Relaxed structures: Pm-3m TbZn(111) on Fm-3m Au(111)

1 cell of TbZn(111) on 3 of Au(111), with [1-10] along [1-21]; the film is strained by +0.4% and +0.4% in the plane and −0.1% along its normal. The learned potential PET-MAD placed the film on the substrate, for up to three pairs of terminations. DFT then relaxed up to 6 Å on each side of the interface, with the rest of the substrate held and the rest of the film rigid, and the same atoms of each slab alone.

The interface (15 Au, 6 Tb and 6 Zn atoms), relaxed in r2SCAN+rVV10:
27
Lattice="0 5.0357 0 -4.361 -2.5178 0 0 0 36" pbc="T T F"
Au -4.359 -0.842 6.522
Au -2.906 1.676 6.522
Au -1.452 4.194 6.522
Au -2.907 -0.004 8.95
Au -1.454 2.514 8.95
Au 0 5.032 8.95
Au -2.907 -1.679 11.321
Au -1.454 0.839 11.321
Au 0 3.357 11.321
Au -2.936 1.795 13.623
Au -1.378 4.124 13.618
Au -0.135 1.609 14.053
Au -2.62 0.231 15.743
Au -0.331 1.284 17.028
Au -1.76 3.786 17.836
Tb -3.254 1.339 18.304
Zn -0.388 1.402 19.645
Tb -1.813 3.899 20.662
Zn -3.253 1.373 21.489
Tb -0.35 1.385 22.62
Zn -1.806 3.901 23.658
Tb -3.261 1.375 24.623
Zn -0.351 1.376 25.649
Tb -1.808 3.892 26.636
Zn -3.261 1.377 27.81
Tb -0.354 1.375 28.726
Zn -1.808 3.892 29.382

The strained slab of Pm-3m TbZn(111) alone (6 Tb and 6 Zn atoms), relaxed in r2SCAN+rVV10:
12
Lattice="0 5.0357 0 -4.361 -2.5178 0 0 0 24" pbc="T T F"
Tb -3.279 1.371 6.651
Zn -0.37 1.374 7.528
Tb -1.817 3.904 8.605
Zn -3.265 1.396 9.596
Tb -0.354 1.402 10.626
Zn -1.812 3.915 11.617
Tb -3.269 1.392 12.638
Zn -0.359 1.393 13.665
Tb -1.816 3.909 14.652
Zn -3.268 1.394 15.825
Tb -0.362 1.392 16.742
Zn -1.816 3.91 17.398

The interface (15 Au, 6 Tb and 6 Zn atoms), relaxed in r2SCAN+rVV10:
27
Lattice="0 5.0357 0 -4.361 -2.5178 0 0 0 35.84" pbc="T T F"
Au -4.359 -0.842 6.667
Au -2.906 1.676 6.667
Au -1.452 4.194 6.667
Au -2.907 -0.004 9.095
Au -1.454 2.514 9.095
Au 0 5.032 9.095
Au -2.907 -1.679 11.466
Au -1.454 0.839 11.466
Au 0 3.357 11.466
Au -1.455 -0.841 13.82
Au -2.908 1.678 13.821
Au -0.004 1.678 13.827
Au -0.069 -0.009 16.263
Au -2.917 0.058 16.251
Au -1.434 2.492 16.255
Zn -2.914 -1.669 18.201
Tb -4.36 0.843 18.806
Zn -1.46 0.829 19.974
Tb -2.91 -1.676 21.096
Zn -0.001 3.37 22.028
Tb -1.458 0.841 23.08
Zn -2.913 -1.68 24.077
Tb -0.008 3.355 25.084
Zn -1.458 0.839 26.127
Tb -2.912 -1.68 27.15
Zn -0.005 3.354 28.202
Tb -1.461 0.84 29.077

The strained slab of Pm-3m TbZn(111) alone (6 Tb and 6 Zn atoms), relaxed in r2SCAN+rVV10:
12
Lattice="0 5.0357 0 -4.361 -2.5178 0 0 0 24" pbc="T T F"
Zn -2.919 -1.676 6.601
Tb -0.015 3.355 7.339
Zn -1.467 0.839 8.177
Tb -2.918 -1.673 9.392
Zn -0.011 3.364 10.358
Tb -1.462 0.851 11.387
Zn -2.918 -1.67 12.395
Tb -0.013 3.365 13.403
Zn -1.463 0.849 14.445
Tb -2.917 -1.67 15.469
Zn -0.01 3.365 16.521
Tb -1.466 0.85 17.395
